Relaxed point defects in Zn3Se2Te (P3m1)

Each is one defect in a periodic cell, named by the atoms that it adds and removes. Nearby atoms may have rearranged, and its site needn't be the most stable one. Unless it was free, the lattice is the bulk crystal's, which may come from another functional.

One Se vacancy (Se17Te9Zn27, charge +2), relaxed in r2SCAN+rVV10:
53
Lattice="6.1461 -3.5485 -10.0229 0 7.0969 -10.0229 6.1461 3.5485 10.0229" pbc="T T T"
Se 6.146 3.518 -17.574
Zn 6.145 1.147 -13.591
Zn 3.563 4.42 -13.44
Zn 8.735 4.418 -13.449
Te 6.149 1.16 -10.989
Te 4.116 4.74 -10.982
Te 8.182 4.74 -10.991
Zn 2.048 3.543 -10
Zn 6.158 3.501 -10.017
Se 4.079 0.009 -7.55
Se 8.221 0.014 -7.551
Se 2.044 3.541 -7.576
Se 10.252 3.544 -7.577
Se 6.15 3.561 -7.592
Se 4.11 7.09 -7.591
Se 8.182 7.085 -7.596
Zn 6.152 -1.187 -7.391
Zn 4.117 2.405 -6.866
Zn 8.187 2.406 -6.864
Zn 2.096 5.903 -6.865
Zn 10.203 5.904 -6.863
Zn 6.148 5.912 -6.832
Se 4.052 2.373 -4.405
Se 8.24 2.383 -4.406
Se 2.035 5.865 -4.406
Se 6.14 5.914 -4.386
Se 10.249 5.864 -4.405
Zn 2.02 1.196 -3.569
Zn 10.276 1.201 -3.573
Zn 4.096 4.725 -3.629
Zn 8.19 4.733 -3.623
Zn 6.149 8.279 -3.628
Zn 6.148 1.798 -3.418
Te 2.032 1.192 -0.97
Te 6.146 1.16 -0.958
Te 10.27 1.193 -0.972
Te 4.108 4.736 -1.001
Te 8.19 4.733 -0.997
Te 6.146 8.266 -1.001
Zn 4.06 0.023 0.005
Zn 8.246 0.02 0.002
Zn 2.086 3.563 0.018
Zn 6.152 3.552 0.024
Zn 10.223 3.562 0.019
Zn 4.106 7.093 0.023
Zn 6.155 10.606 0.018
Se 6.15 3.553 2.448
Zn 4.131 2.331 3.16
Zn 8.172 2.326 3.157
Zn 6.15 5.912 3.193
Se 4.133 2.399 5.617
Se 8.161 2.395 5.617
Se 6.146 5.915 5.64
